Relaxed crystal structures

K6Be4O(CO3)6 (R-3), relaxed in r2SCAN:
{"group": "R-3", "cell": {"a": 14.208, "c": 16.963}, "sites": [["K", "18f", 0.0302, 0.4563, 0.1074], ["K", "18f", 0.0468, 0.4483, 0.6286], ["Be", "6c", 0, 0, 0.1561], ["Be", "18f", 0.0316, 0.1209, 0.2859], ["C", "18f", 0.0191, 0.8289, 0.8509], ["C", "18f", 0.0512, 0.2018, 0.6368], ["O", "6c", 0, 0, 0.2547], ["O", "18f", 0.0281, 0.1994, 0.2177], ["O", "18f", 0.0372, 0.7643, 0.8901], ["O", "18f", 0.0395, 0.8477, 0.3241], ["O", "18f", 0.0482, 0.9253, 0.8778], ["O", "18f", 0.0471, 0.8804, 0.6435], ["O", "18f", 0.0509, 0.4579, 0.2609]]}

Cs3CI2 (R-3c), relaxed in r2SCAN:
{"group": "R-3c", "cell": {"a": 14.746, "c": 19.403}, "sites": [["Cs", "36f", 0.1942, 0.03, 0.1049], ["I", "6a", 0, 0, 0.25], ["I", "18e", 0.3798, 0, 0.25], ["C", "12c", 0, 0, 0.0324]]}

Cs4(CN)I3 (Cm), relaxed in r2SCAN:
{"group": "Cm", "cell": {"a": 12.862, "b": 12.658, "c": 4.581, "beta": 90.49}, "sites": [["Cs", "2a", 0.243, 0, 0.5], ["Cs", "2a", 0.7485, 0, 0.5098], ["Cs", "4b", -0.0038, 0.2352, 0.5022], ["I", "4b", 0.2462, 0.2502, 0.0035], ["I", "2a", 0.496, 0, 0.0054], ["C", "2a", 0.0245, 0, 0.9482], ["N", "2a", 0.9657, 0, 0.1421]]}

Cs12C2Te5 (P-62m), relaxed in r2SCAN:
{"group": "P-62m", "cell": {"a": 9.725, "c": 11.368}, "sites": [["Cs", "6i", 0.2493, 0, 0.2433], ["Cs", "3f", 0.6086, 0, 0], ["Cs", "3g", 0.5793, 0, 0.5], ["Te", "4h", "1/3", "2/3", 0.2445], ["Te", "1b", 0, 0, 0.5], ["C", "2e", 0, 0, 0.0554]]}

Cs9(CN)2I7 (P-3), relaxed in r2SCAN:
{"group": "P-3", "cell": {"a": 11.101, "c": 7.944}, "sites": [["Cs", "1b", 0, 0, 0.5], ["Cs", "2d", "1/3", "2/3", 0.4951], ["Cs", "6g", 0.3355, -0.011, 0.8361], ["I", "1a", 0, 0, 0], ["I", "6g", 0.3292, -0.0047, 0.3297], ["C", "2d", "1/3", "2/3", 0.055], ["N", "2d", "1/3", "2/3", 0.9075]]}

Cs9(CN)2I7 (C2/m), relaxed in r2SCAN:
{"group": "C2/m", "cell": {"a": 19.349, "b": 19.02, "c": 4.589, "beta": 90.18}, "sites": [["Cs", "2c", 0, 0, 0.5], ["Cs", "4i", 0.3298, 0, 0.4952], ["Cs", "8j", 0.1679, 0.1552, 0.5003], ["Cs", "4h", 0, 0.3324, 0.5], ["I", "2b", 0, 0.5, 0], ["I", "4g", 0, 0.1632, 0], ["I", "8j", 0.3326, 0.1691, -0.0006], ["C", "4i", 0.1864, 0, 0.9499], ["N", "4i", 0.1481, 0, 0.1472]]}

Cs9(CN)2I7 (C2/m), relaxed in SCAN:
{"group": "C2/m", "cell": {"a": 19.261, "b": 18.932, "c": 4.567, "beta": 90.27}, "sites": [["Cs", "2c", 0, 0, 0.5], ["Cs", "4i", 0.3299, 0, 0.4929], ["Cs", "8j", 0.1678, 0.1549, 0.4992], ["Cs", "4h", 0, 0.3323, 0.5], ["I", "2b", 0, 0.5, 0], ["I", "4g", 0, 0.1633, 0], ["I", "8j", 0.3326, 0.1692, -0.0013], ["C", "4i", 0.1864, 0, 0.9444], ["N", "4i", 0.1477, 0, 0.1413]]}

Cs9(CN)2I7 (P2/m), relaxed in r2SCAN:
{"group": "P2/m", "cell": {"a": 13.675, "b": 13.49, "c": 4.575, "beta": 90.82}, "sites": [["Cs", "2k", 0, 0.1506, 0.5], ["Cs", "1f", 0, 0.5, 0.5], ["Cs", "4o", 0.3268, 0.1585, 0.4901], ["Cs", "2n", 0.3339, 0.5, 0.4968], ["I", "1d", 0.5, 0, 0], ["I", "4o", 0.1647, 0.3274, -0.006], ["I", "2j", 0.5, 0.3295, 0], ["C", "2m", 0.1883, 0, 0.9263], ["N", "2m", 0.1319, 0, 0.1163]]}

Cs9(CN)2I7 (Immm), relaxed in r2SCAN:
{"group": "Immm", "cell": {"a": 22.815, "b": 16.759, "c": 5.306}, "sites": [["Cs", "4e", 0.1675, 0, 0], ["Cs", "2b", 0, 0.5, 0.5], ["Cs", "8n", 0.1571, 0.3332, 0], ["Cs", "4h", 0, 0.1705, 0.5], ["I", "2a", 0, 0, 0], ["I", "4e", 0.3344, 0, 0], ["I", "8n", 0.3302, 0.332, 0], ["C", "4g", 0, 0.3051, 0], ["N", "4g", 0, 0.375, 0]]}
